Relaxed structures from a DFT study of a free-standing (100) film of 6 cation layers cut from monoclinic (P21/c) ZrO2; at -3% biaxial strain, bare

They can include metastable forms, forms that only their symmetry keeps from distorting, and reference structures, such as a clean host or a free molecule. Many lattices were held, and may come from another functional. Learned potentials proposed many of the starting structures, and made any amorphous part.

A bulk crystal (ZrO2), relaxed in r2SCAN+rVV10 with the lattice of the film's plane held:
{"group": "P2_1/c", "cell": {"a": 5.226, "b": 5.077, "c": 5.133, "beta": 98.61}, "sites": [["O", "4e", 0.0846, 0.1337, 0.8157], ["O", "4e", 0.4517, 0.7417, 0.9867], ["Zr", "4e", 0.2738, 0.0365, 0.2093]]}

A film (24 O and 12 Zr atoms), relaxed in r2SCAN+rVV10:
36
Lattice="5.0766 0 0 0 5.1326 0 0 0 28.6" pbc="T T F"
O 0.803 1.213 6.989
O 1.774 3.779 6.989
Zr 2.238 0.302 7.993
Zr 0.338 2.868 7.993
O 3.758 1.598 8.838
O 3.895 4.165 8.838
O 1.31 1.707 9.448
O 1.267 4.273 9.448
Zr 4.868 0.392 10.294
Zr 2.786 2.958 10.294
O 4.4 2.237 11.287
O 3.254 4.804 11.288
O 0.71 0.238 12.143
O 1.868 2.804 12.143
Zr 0.22 2.088 13.134
Zr 2.358 4.654 13.134
O 3.785 0.803 14.046
O 3.869 3.37 14.045
O 1.331 0.869 14.554
O 1.247 3.435 14.555
Zr 2.758 2.151 15.466
Zr 4.896 4.717 15.466
O 4.407 1.434 16.457
O 3.249 4 16.457
O 1.863 2.001 17.312
O 0.716 4.567 17.312
Zr 0.248 1.281 18.305
Zr 2.33 3.847 18.306
O 3.849 2.531 19.152
O 3.806 5.098 19.152
O 1.358 0.074 19.762
O 1.22 2.64 19.762
Zr 2.877 1.37 20.606
Zr 4.777 3.936 20.607
O 4.312 0.459 21.611
O 3.342 3.025 21.611

A film (24 O and 12 Zr atoms), relaxed in r2SCAN+rVV10:
36
Lattice="5.0766 0 0 0 5.1326 0 0 0 28.7" pbc="T T F"
O 1.722 2.036 7.025
O 0.81 4.603 7.025
Zr 2.217 0.418 8.047
Zr 0.316 2.984 8.048
O 3.859 1.659 8.875
O 3.751 4.225 8.875
O 1.318 1.623 9.517
O 1.215 4.189 9.518
Zr 4.844 0.384 10.35
Zr 2.766 2.95 10.351
O 4.379 2.222 11.349
O 3.231 4.788 11.35
O 0.688 0.225 12.201
O 1.846 2.791 12.201
Zr 0.2 2.072 13.196
Zr 2.334 4.638 13.196
O 3.763 0.788 14.107
O 3.847 3.354 14.107
O 1.309 0.853 14.616
O 1.225 3.419 14.616
Zr 2.737 2.135 15.528
Zr 4.874 4.701 15.528
O 4.384 1.417 16.52
O 3.227 3.983 16.52
O 1.84 1.985 17.375
O 0.695 4.552 17.375
Zr 0.227 1.265 18.369
Zr 2.308 3.831 18.369
O 3.827 2.515 19.216
O 3.784 5.082 19.216
O 1.336 0.059 19.826
O 1.199 2.625 19.825
Zr 2.856 1.355 20.67
Zr 4.756 3.921 20.67
O 4.29 0.443 21.675
O 3.32 3.01 21.675
